Relaxed structures: R-3c LaAlO3(10-14) on R-3m KPrO2(10-14)

2 cells of LaAlO3(10-14) on 3 of KPrO2(10-14), with [20-2-1] along [20-2-1]; the film is strained by +2.3% and −0.8% in the plane and +0.0% along its normal. The learned potential PET-MAD placed the film on the substrate, for up to three pairs of terminations. DFT then relaxed up to 6 Å on each side of the interface, with the rest of the substrate held and the rest of the film rigid, and the same atoms of each slab alone.

The interface (28 Al, 21 K, 28 La, 126 O and 21 Pr atoms), relaxed in r2SCAN+rVV10:
224
Lattice="0 7.5 0 -10.9412 0 0 0 0 50.4" pbc="T T F"
K -10.937 4.317 6.966
K -7.289 4.317 6.966
K -3.642 4.317 6.966
Pr -7.297 0.465 7.144
Pr -3.65 0.465 7.144
Pr -0.003 0.465 7.144
O -9.12 6.493 7.078
O -5.473 6.493 7.078
O -1.826 6.493 7.078
O -9.119 2.133 7.332
O -5.472 2.133 7.332
O -1.825 2.133 7.332
O -7.293 0.746 9.495
O -3.646 0.746 9.495
O 0.001 0.746 9.495
Pr -9.121 2.377 9.702
Pr -5.474 2.377 9.702
Pr -1.827 2.377 9.702
K -9.115 6.088 9.757
K -5.468 6.088 9.757
K -1.821 6.088 9.757
O -7.295 3.954 9.944
O -3.647 3.954 9.944
O 0 3.954 9.944
O -9.118 2.56 12.197
O -5.471 2.56 12.197
O -1.824 2.56 12.197
K -7.294 0.406 12.386
K -3.647 0.406 12.386
K 0 0.406 12.386
Pr -7.294 4.156 12.386
Pr -3.647 4.156 12.386
Pr 0 4.156 12.386
O -9.118 5.753 12.575
O -5.471 5.753 12.575
O -1.824 5.753 12.575
O -7.294 4.333 14.81
O -3.647 4.333 14.81
O 0 4.333 14.81
K -9.118 2.18 14.999
K -5.471 2.18 14.999
K -1.824 2.18 14.999
Pr -9.118 5.93 14.999
Pr -5.471 5.93 14.999
Pr -1.824 5.93 14.999
O -7.294 0.026 15.188
O -3.647 0.026 15.188
O 0 0.026 15.188
O -9.118 6.107 17.424
O -5.471 6.107 17.424
O -1.824 6.107 17.424
Pr -7.294 0.203 17.613
Pr -3.647 0.203 17.613
Pr 0 0.203 17.613
K -7.294 3.953 17.613
K -3.647 3.953 17.613
K 0 3.953 17.613
O -9.118 1.8 17.802
O -5.471 1.8 17.802
O -1.824 1.8 17.802
O -7.277 0.366 20.025
O -0.01 0.39 20.029
O -3.639 0.359 20.069
Pr -9.123 1.933 20.229
Pr -1.826 1.985 20.246
K -9.119 5.717 20.164
K -5.459 5.735 20.227
K -1.816 5.718 20.231
Pr -5.45 1.94 20.291
O -10.926 3.559 20.426
O -7.266 3.598 20.506
O -3.675 3.587 20.476
O -9.094 2.119 22.583
O -1.815 2.168 22.634
O -5.487 2.154 22.656
O -9.106 5.316 22.71
Pr -7.39 3.731 22.788
Pr -10.89 3.805 22.788
K -0.009 7.461 22.827
Pr -3.6 3.728 22.908
O -1.798 5.244 22.909
K -7.321 7.459 22.907
K -3.412 0.011 23.025
O -5.54 5.244 23.6
O -6.476 0.052 25.345
O -4.081 3.511 25.289
O -9.863 3.682 25.306
O -0.947 7.459 25.366
La -5.382 5.539 25.84
La -5.378 1.832 26.322
O -8.114 1.859 26.325
La -10.848 5.611 26.318
O -8.186 5.594 26.262
O -2.684 5.588 26.321
La -10.862 1.826 26.376
Al -8.353 3.717 26.435
O -2.496 1.811 26.458
Al -2.783 3.697 26.499
Al -2.415 7.436 26.494
Al -7.907 7.464 26.453
O -6.62 3.774 27.354
O -9.584 7.486 27.445
O -4.124 7.492 27.424
O -1.143 3.792 27.471
O -9.335 3.677 27.932
O -3.849 3.653 27.939
O -6.918 7.416 27.947
O -1.403 7.343 27.97
O -5.484 1.833 28.984
O -0.011 1.826 29.001
Al -10.834 3.715 29.049
Al -5.366 3.722 29
La -8.094 5.59 29.043
Al -5.383 7.43 28.994
La -8.086 1.837 29.065
La -2.635 1.824 29.073
O -10.703 5.579 29.06
O -5.276 5.575 29.095
La -2.704 5.575 29.055
Al -10.85 7.438 29.062
O -9.359 0.049 30.25
O -3.892 0.044 30.24
O -6.866 3.77 30.223
O -1.385 3.783 30.249
O -9.603 3.592 30.507
O -4.131 3.595 30.502
O -6.617 7.377 30.503
O -1.136 7.37 30.52
La -10.855 1.821 31.715
O -7.947 1.821 31.714
La -5.385 1.821 31.715
O -2.476 1.821 31.714
Al -8.109 3.697 31.714
Al -2.638 3.697 31.714
La -10.833 5.572 31.715
O -8.271 5.571 31.714
La -5.362 5.572 31.715
O -2.801 5.571 31.714
Al -8.108 7.446 31.715
Al -2.638 7.446 31.715
O -9.537 0.056 32.987
O -4.067 0.056 32.987
O -6.679 3.805 32.985
O -1.208 3.805 32.985
O -9.414 3.581 33.114
O -3.943 3.581 33.114
O -6.802 7.33 33.112
O -1.331 7.33 33.112
La -8.098 1.814 34.384
O -5.536 1.814 34.384
La -2.627 1.814 34.384
O -0.065 1.814 34.384
Al -10.844 3.689 34.384
Al -5.373 3.689 34.384
O -10.682 5.564 34.384
La -8.12 5.564 34.384
O -5.212 5.564 34.384
La -2.65 5.564 34.384
Al -10.844 7.439 34.384
Al -5.374 7.439 34.384
O -9.414 0.048 35.654
O -3.944 0.048 35.654
O -6.802 3.799 35.657
O -1.331 3.799 35.657
O -9.537 3.573 35.781
O -4.067 3.573 35.781
O -6.678 7.324 35.784
O -1.208 7.324 35.784
La -10.855 1.806 37.054
O -7.947 1.807 37.053
La -5.385 1.806 37.054
O -2.476 1.807 37.053
Al -8.109 3.682 37.053
Al -2.638 3.682 37.053
La -10.833 5.557 37.054
O -8.271 5.557 37.053
La -5.362 5.557 37.054
O -2.801 5.557 37.053
Al -8.108 7.432 37.054
Al -2.638 7.432 37.054
O -9.603 0.017 38.254
O -4.132 0.017 38.254
O -6.616 3.767 38.254
O -1.145 3.767 38.254
O -9.368 3.595 38.506
O -3.898 3.595 38.506
O -6.85 7.345 38.505
O -1.379 7.345 38.505
La -8.091 1.801 39.707
O -5.483 1.8 39.732
La -2.621 1.801 39.707
O -0.012 1.8 39.732
Al -10.848 3.676 39.725
Al -5.378 3.676 39.725
O -10.734 5.55 39.731
O -5.263 5.55 39.731
La -8.127 5.551 39.708
La -2.657 5.551 39.708
Al -10.841 7.427 39.724
Al -5.371 7.427 39.724
O -6.889 3.731 40.813
O -1.418 3.731 40.813
O -9.33 7.481 40.812
O -3.859 7.481 40.812
O -9.573 3.62 41.299
O -4.103 3.62 41.299
O -6.646 7.369 41.295
O -1.176 7.369 41.295
Al -7.878 3.677 42.325
Al -2.407 3.677 42.325
Al -8.34 7.427 42.325
Al -2.869 7.427 42.325
La -10.863 1.789 42.442
O -8.045 1.79 42.442
La -5.393 1.789 42.442
O -2.575 1.79 42.442
La -10.825 5.542 42.441
O -8.172 5.542 42.443
La -5.354 5.542 42.441
O -2.701 5.542 42.443
O -6.388 3.695 43.395
O -0.918 3.695 43.395
O -9.833 7.446 43.393
O -4.362 7.446 43.393

The strained slab of R-3c LaAlO3(10-14) alone (28 Al, 28 La and 84 O atoms), relaxed in r2SCAN+rVV10:
140
Lattice="0 7.5 0 -10.9412 0 0 0 0 32" pbc="T T F"
O -9.794 3.717 6.983
O -4.324 3.717 6.983
O -6.37 7.467 6.982
O -0.899 7.468 6.982
La -10.831 1.869 7.923
O -8.027 1.866 7.943
La -5.361 1.869 7.922
O -2.556 1.866 7.943
La -10.803 5.619 7.922
O -8.136 5.616 7.942
La -5.333 5.619 7.922
O -2.666 5.616 7.942
Al -8.313 3.732 8.052
Al -2.843 3.732 8.052
Al -7.851 7.482 8.052
Al -2.38 7.481 8.052
O -9.552 0.034 9.066
O -4.081 0.034 9.066
O -6.612 3.784 9.066
O -1.141 3.785 9.066
O -9.297 3.68 9.564
O -3.827 3.68 9.564
O -6.866 7.43 9.563
O -1.395 7.429 9.564
O -10.926 1.856 10.637
O -5.455 1.857 10.637
O -10.708 5.606 10.638
O -5.238 5.607 10.638
La -8.067 1.86 10.666
La -2.597 1.859 10.666
Al -10.811 3.73 10.653
Al -5.34 3.73 10.653
La -8.097 5.61 10.666
La -2.626 5.61 10.666
Al -10.823 7.48 10.653
Al -5.353 7.48 10.653
O -9.336 0.063 11.864
O -3.865 0.063 11.864
O -6.829 3.813 11.863
O -1.358 3.813 11.863
O -9.579 3.636 12.126
O -4.108 3.636 12.126
O -6.585 7.386 12.125
O -1.115 7.387 12.125
La -10.828 1.848 13.331
O -7.92 1.849 13.331
La -5.358 1.848 13.331
O -2.449 1.849 13.331
Al -8.082 3.724 13.331
Al -2.611 3.724 13.331
La -10.806 5.599 13.331
O -8.244 5.599 13.331
La -5.335 5.599 13.331
O -2.773 5.599 13.331
Al -8.081 7.473 13.331
Al -2.611 7.473 13.331
O -9.51 0.083 14.604
O -4.04 0.083 14.604
O -6.652 3.832 14.601
O -1.181 3.832 14.601
O -9.386 3.608 14.731
O -3.916 3.608 14.731
O -6.775 7.357 14.728
O -1.304 7.357 14.728
La -8.07 1.842 16
O -5.509 1.842 16
La -2.6 1.842 16
O -0.038 1.842 16
Al -10.817 3.716 16.001
Al -5.346 3.716 16.001
O -10.655 5.591 16
La -8.093 5.591 16.001
O -5.184 5.591 16
La -2.622 5.591 16.001
Al -10.817 7.467 16
Al -5.346 7.467 16
O -9.387 0.075 17.27
O -3.916 0.075 17.27
O -6.775 3.826 17.273
O -1.304 3.826 17.273
O -9.51 3.6 17.397
O -4.039 3.6 17.397
O -6.651 7.351 17.4
O -1.181 7.351 17.4
La -10.828 1.834 18.67
O -7.92 1.834 18.67
La -5.358 1.834 18.67
O -2.449 1.834 18.67
Al -8.082 3.71 18.67
Al -2.611 3.71 18.67
La -10.806 5.585 18.67
O -8.244 5.585 18.67
La -5.335 5.585 18.67
O -2.773 5.585 18.67
Al -8.081 7.459 18.67
Al -2.611 7.459 18.67
O -9.575 0.045 19.87
O -4.105 0.045 19.87
O -6.588 3.794 19.87
O -1.118 3.794 19.87
O -9.341 3.622 20.122
O -3.87 3.622 20.122
O -6.823 7.372 20.122
O -1.352 7.372 20.122
O -10.926 1.828 21.348
La -8.064 1.829 21.323
O -5.455 1.828 21.348
La -2.593 1.829 21.323
Al -10.821 3.704 21.341
Al -5.35 3.704 21.341
O -10.707 5.577 21.348
La -8.1 5.578 21.325
O -5.236 5.577 21.348
La -2.63 5.578 21.325
Al -10.814 7.454 21.34
Al -5.343 7.454 21.34
O -9.303 0.009 22.428
O -3.832 0.009 22.428
O -6.862 3.758 22.429
O -1.391 3.758 22.429
O -9.546 3.647 22.915
O -4.075 3.647 22.915
O -6.619 7.397 22.912
O -1.148 7.397 22.912
Al -7.85 3.705 23.942
Al -2.38 3.705 23.942
Al -8.313 7.454 23.941
Al -2.842 7.454 23.941
La -10.836 1.816 24.058
O -8.018 1.817 24.058
La -5.365 1.816 24.058
O -2.548 1.817 24.058
La -10.798 5.569 24.058
O -8.144 5.569 24.06
La -5.327 5.569 24.058
O -2.674 5.569 24.06
O -6.361 3.722 25.011
O -0.89 3.722 25.011
O -9.806 7.473 25.009
O -4.335 7.473 25.009

The interface (28 Al, 21 K, 28 La, 126 O and 21 Pr atoms), relaxed in r2SCAN+rVV10:
224
Lattice="0 7.5 0 -10.9412 0 0 0 0 50.4" pbc="T T F"
K -10.937 4.317 6.946
K -7.289 4.317 6.946
K -3.642 4.317 6.946
Pr -7.297 0.465 7.124
Pr -3.65 0.465 7.124
Pr -0.003 0.465 7.124
O -9.12 6.493 7.058
O -5.473 6.493 7.058
O -1.826 6.493 7.058
O -9.119 2.133 7.312
O -5.472 2.133 7.312
O -1.825 2.133 7.312
O -7.293 0.746 9.475
O -3.646 0.746 9.475
O 0.001 0.746 9.475
Pr -9.121 2.377 9.682
Pr -5.474 2.377 9.682
Pr -1.827 2.377 9.682
K -9.115 6.088 9.737
K -5.468 6.088 9.737
K -1.821 6.088 9.737
O -7.295 3.954 9.924
O -3.647 3.954 9.924
O 0 3.954 9.924
O -9.118 2.56 12.177
O -5.471 2.56 12.177
O -1.824 2.56 12.177
K -7.294 0.406 12.366
K -3.647 0.406 12.366
K 0 0.406 12.366
Pr -7.294 4.156 12.366
Pr -3.647 4.156 12.366
Pr 0 4.156 12.366
O -9.118 5.753 12.555
O -5.471 5.753 12.555
O -1.824 5.753 12.555
O -7.294 4.333 14.79
O -3.647 4.333 14.79
O 0 4.333 14.79
K -9.118 2.18 14.979
K -5.471 2.18 14.979
K -1.824 2.18 14.979
Pr -9.118 5.93 14.979
Pr -5.471 5.93 14.979
Pr -1.824 5.93 14.979
O -7.294 0.026 15.168
O -3.647 0.026 15.168
O 0 0.026 15.168
O -9.118 6.107 17.404
O -5.471 6.107 17.404
O -1.824 6.107 17.404
Pr -7.294 0.203 17.593
Pr -3.647 0.203 17.593
Pr 0 0.203 17.593
K -7.294 3.953 17.593
K -3.647 3.953 17.593
K 0 3.953 17.593
O -9.118 1.8 17.782
O -5.471 1.8 17.782
O -1.824 1.8 17.782
O 0 0.342 20.038
O -7.318 0.369 20.015
O -3.63 0.374 20.009
K -5.478 5.685 20.119
Pr -5.483 1.938 20.188
K -9.1 5.717 20.184
Pr -1.809 1.942 20.255
Pr -9.131 1.979 20.262
K -1.842 5.74 20.258
O -7.324 3.542 20.419
O -3.61 3.585 20.43
O -0.011 3.625 20.576
O -5.403 2.075 22.521
O -9.143 2.136 22.643
O -1.817 2.142 22.622
O -5.482 5.225 22.615
Pr -3.736 3.742 22.736
K -7.173 7.399 22.831
Pr -7.181 3.628 22.879
Pr -0.043 3.599 23.042
K -0.02 7.472 23.002
K -3.879 7.461 23.084
O -1.99 5.242 23.503
O -8.734 5.132 23.927
O -6.397 3.459 25.234
O -0.716 3.412 25.301
O -6.403 7.421 25.331
O -0.852 7.459 25.381
La -7.599 5.448 25.943
La -1.916 5.447 25.864
O -4.459 1.707 26.182
O -4.795 5.432 26.228
O -9.908 1.684 26.381
Al -4.952 3.562 26.418
Al -4.938 7.319 26.443
La -7.475 1.679 26.469
La -2.002 1.698 26.476
Al -10.355 3.541 26.546
O -10.412 5.457 26.476
Al -10.39 7.354 26.551
O -3.344 3.685 27.54
O -8.749 7.159 27.515
O -3.288 7.202 27.459
O -8.794 3.728 27.571
O -6.047 3.417 27.826
O -0.586 3.376 27.884
O -5.974 7.473 27.91
O -0.53 0.022 27.967
O -7.698 1.698 29.023
Al -7.472 3.608 29.038
Al -2.022 3.599 29.042
La -10.24 5.445 29.045
La -4.721 5.432 28.985
Al -7.484 7.29 29.044
Al -2.036 7.301 29.044
La -4.741 1.711 29.14
O -2.263 1.697 29.061
O -7.288 5.451 29.114
O -1.855 5.452 29.091
La -10.199 1.712 29.166
O -8.956 7.21 30.29
O -3.499 7.2 30.275
O -6.131 3.432 30.404
O -0.672 3.451 30.422
O -8.867 3.69 30.373
O -3.405 3.7 30.369
O -6.232 7.474 30.503
O -0.768 7.452 30.518
O -10.07 1.705 31.733
La -7.508 1.706 31.734
O -4.599 1.705 31.733
La -2.037 1.706 31.734
Al -10.232 3.58 31.734
Al -4.761 3.58 31.734
O -10.394 5.455 31.733
La -7.485 5.455 31.733
O -4.924 5.455 31.733
La -2.015 5.455 31.733
Al -10.232 7.33 31.733
Al -4.761 7.33 31.733
O -6.19 3.471 33.006
O -0.719 3.471 33.006
O -8.802 7.221 33.003
O -3.331 7.221 33.003
O -8.925 3.696 33.13
O -3.454 3.696 33.13
O -6.066 7.445 33.133
O -0.595 7.445 33.133
La -10.22 1.712 34.403
O -7.659 1.712 34.403
La -4.75 1.712 34.403
O -2.188 1.712 34.403
Al -7.497 3.587 34.403
Al -2.026 3.587 34.403
La -10.243 5.463 34.403
O -7.335 5.462 34.403
La -4.772 5.463 34.403
O -1.864 5.462 34.403
Al -7.496 7.337 34.403
Al -2.026 7.337 34.403
O -6.066 3.479 35.673
O -0.596 3.479 35.673
O -8.925 7.228 35.675
O -3.454 7.228 35.675
O -8.801 3.702 35.803
O -3.331 3.702 35.803
O -6.19 7.453 35.8
O -0.719 7.453 35.8
O -10.07 1.719 37.072
La -7.508 1.72 37.072
O -4.599 1.719 37.072
La -2.037 1.72 37.072
Al -10.232 3.594 37.073
Al -4.761 3.594 37.073
O -10.394 5.469 37.072
La -7.485 5.469 37.072
O -4.924 5.469 37.072
La -2.015 5.469 37.072
Al -10.232 7.344 37.072
Al -4.761 7.344 37.072
O -6.235 3.501 38.292
O -0.765 3.501 38.292
O -8.863 7.238 38.407
O -3.392 7.238 38.407
O -6.137 7.442 38.385
O -0.667 7.442 38.385
O -8.952 3.705 38.495
O -3.481 3.705 38.495
La -10.189 1.708 39.699
O -7.662 1.723 39.722
La -4.718 1.708 39.699
O -2.192 1.723 39.722
Al -7.501 3.594 39.742
Al -2.031 3.594 39.742
Al -7.489 7.35 39.742
Al -2.019 7.35 39.742
La -10.205 5.486 39.755
O -7.38 5.47 39.773
La -4.734 5.486 39.755
O -1.91 5.47 39.773
O -6.003 3.492 40.871
O -0.533 3.492 40.871
O -6.056 7.459 40.929
O -0.586 7.459 40.929
O -8.847 7.293 41.186
O -3.377 7.293 41.186
O -8.8 3.651 41.254
O -3.33 3.651 41.254
Al -10.409 3.576 42.342
Al -4.939 3.576 42.342
La -7.462 1.717 42.437
La -1.991 1.717 42.437
Al -10.429 7.369 42.363
Al -4.959 7.369 42.363
O -10.217 5.479 42.468
La -7.413 5.473 42.477
O -4.746 5.479 42.468
La -1.942 5.473 42.477
O -10.034 1.716 42.556
O -4.563 1.716 42.556
O -6.459 3.578 43.396
O -0.988 3.578 43.396
O -6.474 7.365 43.436
O -1.003 7.365 43.436

The strained slab of R-3c LaAlO3(10-14) alone (28 Al, 28 La and 84 O atoms), relaxed in r2SCAN+rVV10:
140
Lattice="0 7.5 0 -10.9412 0 0 0 0 32" pbc="T T F"
O -6.134 3.708 6.962
O -0.664 3.708 6.962
O -6.123 7.495 7.005
O -0.653 7.495 7.005
O -9.698 1.858 7.853
La -7.146 1.854 7.947
O -4.228 1.858 7.853
La -1.676 1.854 7.947
O -9.871 5.596 7.925
La -7.105 5.596 7.899
O -4.4 5.596 7.925
La -1.634 5.596 7.899
Al -10.104 3.706 8.032
Al -4.633 3.706 8.032
Al -10.085 7.497 8.052
Al -4.614 7.497 8.052
O -8.464 7.42 9.133
O -2.994 7.42 9.133
O -8.509 3.785 9.194
O -3.038 3.785 9.194
O -5.664 0.083 9.527
O -0.194 0.083 9.527
O -5.718 3.618 9.468
O -0.248 3.618 9.468
La -9.869 5.589 10.635
O -7.043 5.605 10.618
La -4.398 5.589 10.635
O -1.572 5.605 10.618
La -9.858 1.862 10.694
O -7.333 1.852 10.664
La -4.388 1.862 10.694
O -1.863 1.852 10.664
Al -7.152 3.725 10.655
Al -1.681 3.725 10.655
Al -7.165 7.481 10.654
Al -1.695 7.481 10.654
O -8.623 7.367 11.893
O -3.153 7.367 11.893
O -5.803 3.628 12.013
O -0.333 3.628 12.013
O -8.53 3.842 11.982
O -3.059 3.842 11.982
O -5.904 0.079 12.105
O -0.433 0.079 12.105
O -9.735 1.856 13.331
La -7.173 1.857 13.331
O -4.264 1.856 13.331
La -1.702 1.857 13.331
Al -9.896 3.731 13.331
Al -4.426 3.731 13.331
O -10.059 5.606 13.331
La -7.15 5.606 13.331
O -4.588 5.606 13.331
La -1.679 5.606 13.331
Al -9.897 7.481 13.331
Al -4.426 7.481 13.331
O -5.854 3.622 14.603
O -0.384 3.622 14.603
O -8.466 7.372 14.601
O -2.996 7.372 14.601
O -5.731 0.096 14.73
O -0.26 0.096 14.73
O -8.59 3.847 14.728
O -3.119 3.847 14.728
La -9.885 1.863 16
O -7.324 1.863 16
La -4.415 1.863 16
O -1.853 1.863 16
Al -7.161 3.738 16
Al -1.691 3.738 16
La -9.908 5.614 16
O -6.999 5.613 16
La -4.437 5.614 16
O -1.529 5.613 16
Al -7.161 7.488 16
Al -1.69 7.488 16
O -5.731 3.63 17.27
O -0.261 3.63 17.27
O -8.59 7.379 17.273
O -3.119 7.379 17.273
O -5.854 0.104 17.397
O -0.384 0.104 17.397
O -8.466 3.853 17.4
O -2.995 3.853 17.4
O -9.735 1.87 18.67
La -7.173 1.871 18.67
O -4.264 1.87 18.67
La -1.702 1.871 18.67
Al -9.896 3.745 18.67
Al -4.426 3.745 18.67
O -10.059 5.62 18.669
La -7.15 5.62 18.67
O -4.588 5.62 18.669
La -1.679 5.62 18.67
Al -9.897 7.495 18.67
Al -4.426 7.495 18.67
O -5.9 3.652 19.89
O -0.429 3.652 19.89
O -5.802 0.093 19.982
O -0.331 0.093 19.982
O -8.527 7.389 20.004
O -3.057 7.389 20.004
O -8.616 3.856 20.092
O -3.146 3.856 20.092
Al -7.154 0.002 21.34
Al -1.684 0.002 21.34
La -9.853 1.859 21.296
O -7.327 1.874 21.319
La -4.383 1.859 21.296
O -1.857 1.874 21.319
Al -7.166 3.745 21.34
Al -1.695 3.745 21.34
La -9.87 5.637 21.352
O -7.045 5.621 21.37
La -4.399 5.637 21.352
O -1.574 5.621 21.37
O -5.721 0.11 22.526
O -0.25 0.11 22.526
O -5.668 3.643 22.469
O -0.198 3.643 22.469
O -8.512 7.444 22.784
O -3.041 7.444 22.784
O -8.465 3.803 22.851
O -2.994 3.803 22.851
Al -10.074 3.727 23.939
Al -4.603 3.727 23.939
Al -10.094 0.02 23.96
Al -4.623 0.02 23.96
La -7.126 1.868 24.034
La -1.656 1.868 24.034
O -9.881 5.63 24.066
La -7.078 5.624 24.075
O -4.411 5.63 24.066
La -1.607 5.624 24.075
O -9.698 1.867 24.153
O -4.228 1.867 24.153
O -6.139 0.017 25.034
O -0.668 0.017 25.034
O -6.123 3.729 24.994
O -0.653 3.729 24.994

The interface (28 Al, 21 K, 28 La, 126 O and 21 Pr atoms), relaxed in r2SCAN+rVV10:
224
Lattice="0 7.5 0 -10.9412 0 0 0 0 50.4" pbc="T T F"
K -10.937 4.317 6.953
K -7.289 4.317 6.953
K -3.642 4.317 6.953
Pr -7.297 0.465 7.131
Pr -3.65 0.465 7.131
Pr -0.003 0.465 7.131
O -9.12 6.493 7.065
O -5.473 6.493 7.065
O -1.826 6.493 7.065
O -9.119 2.133 7.319
O -5.472 2.133 7.319
O -1.825 2.133 7.319
O -7.293 0.746 9.482
O -3.646 0.746 9.482
O 0.001 0.746 9.482
Pr -9.121 2.377 9.689
Pr -5.474 2.377 9.689
Pr -1.827 2.377 9.689
K -9.115 6.088 9.744
K -5.468 6.088 9.744
K -1.821 6.088 9.744
O -7.295 3.954 9.931
O -3.647 3.954 9.931
O 0 3.954 9.931
O -9.118 2.56 12.184
O -5.471 2.56 12.184
O -1.824 2.56 12.184
K -7.294 0.406 12.373
K -3.647 0.406 12.373
K 0 0.406 12.373
Pr -7.294 4.156 12.373
Pr -3.647 4.156 12.373
Pr 0 4.156 12.373
O -9.118 5.753 12.562
O -5.471 5.753 12.562
O -1.824 5.753 12.562
O -7.294 4.333 14.797
O -3.647 4.333 14.797
O 0 4.333 14.797
K -9.118 2.18 14.986
K -5.471 2.18 14.986
K -1.824 2.18 14.986
Pr -9.118 5.93 14.986
Pr -5.471 5.93 14.986
Pr -1.824 5.93 14.986
O -7.294 0.026 15.175
O -3.647 0.026 15.175
O 0 0.026 15.175
O -9.118 6.107 17.411
O -5.471 6.107 17.411
O -1.824 6.107 17.411
Pr -7.294 0.203 17.6
Pr -3.647 0.203 17.6
Pr 0 0.203 17.6
K -7.294 3.953 17.6
K -3.647 3.953 17.6
K 0 3.953 17.6
O -9.118 1.8 17.789
O -5.471 1.8 17.789
O -1.824 1.8 17.789
O -7.303 0.391 20.013
O -3.63 0.365 20.014
O -10.935 0.358 20.058
Pr -5.474 1.932 20.22
Pr -9.12 1.984 20.23
K -9.109 5.716 20.21
K -5.468 5.718 20.159
K -1.816 5.733 20.213
Pr -1.806 1.945 20.276
O -7.276 3.56 20.42
O -3.622 3.596 20.506
O -0.027 3.586 20.453
O -5.452 2.112 22.576
O -9.109 2.165 22.617
O -1.835 2.152 22.637
O -5.455 5.314 22.703
Pr -3.747 3.719 22.796
Pr -7.245 3.808 22.773
K -7.308 7.46 22.809
Pr -10.889 3.724 22.887
O -9.097 5.247 22.872
K -3.666 7.456 22.913
K -10.734 0.013 22.986
O -1.884 5.216 23.619
O -2.72 0.061 25.332
O -0.355 3.505 25.279
O -6.131 3.684 25.3
O -8.127 7.458 25.36
La -1.659 5.535 25.839
La -1.642 1.839 26.341
O -4.357 1.869 26.308
O -9.91 5.599 26.305
La -7.094 5.621 26.332
O -4.453 5.604 26.252
O -9.679 1.818 26.45
La -7.119 1.835 26.384
Al -4.618 3.721 26.429
Al -4.156 7.473 26.446
Al -9.993 3.705 26.488
Al -9.604 7.44 26.483
O -2.905 3.791 27.394
O -5.816 0.008 27.477
O -0.352 0.024 27.481
O -8.367 3.819 27.5
O -0.129 3.648 27.909
O -5.614 3.672 27.905
O -8.577 7.327 27.938
O -3.153 7.41 27.917
O -7.234 1.834 29.004
O -1.766 1.844 28.998
Al -1.607 3.729 29.011
La -4.344 5.591 29.048
Al -1.655 7.438 29.005
La -9.841 1.823 29.075
La -4.345 1.839 29.075
Al -7.077 3.722 29.057
La -9.903 5.58 29.057
O -6.934 5.588 29.072
O -1.517 5.583 29.108
Al -7.126 7.444 29.071
O -5.688 0.073 30.327
O -0.219 0.065 30.32
O -8.516 3.803 30.325
O -3.06 3.789 30.301
O -5.792 3.582 30.445
O -0.32 3.589 30.44
O -2.949 7.373 30.439
O -8.411 7.364 30.455
O -9.677 1.832 31.722
La -7.115 1.833 31.722
O -4.206 1.832 31.722
La -1.644 1.833 31.722
Al -9.838 3.707 31.722
Al -4.368 3.707 31.722
O -10.001 5.582 31.722
La -7.092 5.582 31.722
O -4.531 5.582 31.722
La -1.622 5.582 31.722
Al -9.839 7.457 31.722
Al -4.368 7.457 31.722
O -5.797 3.598 32.995
O -0.326 3.598 32.995
O -8.409 7.348 32.992
O -2.938 7.348 32.992
O -5.673 0.072 33.122
O -0.202 0.072 33.122
O -8.532 3.823 33.119
O -3.061 3.823 33.119
La -9.828 1.839 34.392
O -7.266 1.839 34.392
La -4.357 1.839 34.392
O -1.795 1.839 34.392
Al -7.104 3.714 34.392
Al -1.633 3.714 34.392
La -9.85 5.59 34.392
O -6.941 5.589 34.392
La -4.38 5.59 34.392
O -1.471 5.589 34.392
Al -7.103 7.464 34.392
Al -1.633 7.464 34.392
O -5.674 3.606 35.662
O -0.203 3.606 35.662
O -8.532 7.355 35.664
O -3.061 7.355 35.664
O -5.797 0.08 35.789
O -0.326 0.08 35.789
O -8.408 3.829 35.791
O -2.938 3.829 35.791
O -9.677 1.846 37.061
La -7.115 1.847 37.061
O -4.206 1.846 37.061
La -1.644 1.847 37.061
Al -9.838 3.721 37.062
Al -4.368 3.721 37.062
O -10.001 5.596 37.061
La -7.092 5.596 37.061
O -4.531 5.596 37.061
La -1.622 5.596 37.061
Al -9.839 7.471 37.061
Al -4.368 7.471 37.061
O -5.795 0.07 38.33
O -0.325 0.07 38.33
O -8.413 3.822 38.33
O -2.942 3.822 38.33
O -5.691 3.623 38.446
O -0.221 3.623 38.446
O -8.515 7.372 38.445
O -3.045 7.372 38.445
La -9.827 1.847 39.718
O -7.237 1.841 39.738
La -4.356 1.847 39.718
O -1.767 1.841 39.738
Al -7.123 3.719 39.732
Al -1.652 3.719 39.732
La -9.851 5.598 39.717
O -6.968 5.591 39.741
La -4.381 5.598 39.717
O -1.498 5.591 39.741
Al -7.085 7.469 39.731
Al -1.614 7.469 39.731
O -5.606 0.042 40.854
O -0.136 0.042 40.854
O -8.602 3.79 40.854
O -3.132 3.79 40.854
O -5.814 3.642 41.281
O -0.344 3.642 41.281
O -8.395 7.393 41.277
O -2.925 7.393 41.277
Al -9.599 3.717 42.349
Al -4.129 3.717 42.349
Al -10.078 7.467 42.349
Al -4.607 7.467 42.349
La -7.125 1.82 42.448
La -1.655 1.82 42.448
La -7.082 5.573 42.449
La -1.611 5.573 42.449
O -9.756 1.827 42.47
O -4.285 1.827 42.47
O -9.92 5.579 42.468
O -4.45 5.579 42.468
O -8.105 3.74 43.417
O -2.635 3.74 43.417
O -6.105 7.489 43.415
O -0.635 7.489 43.415
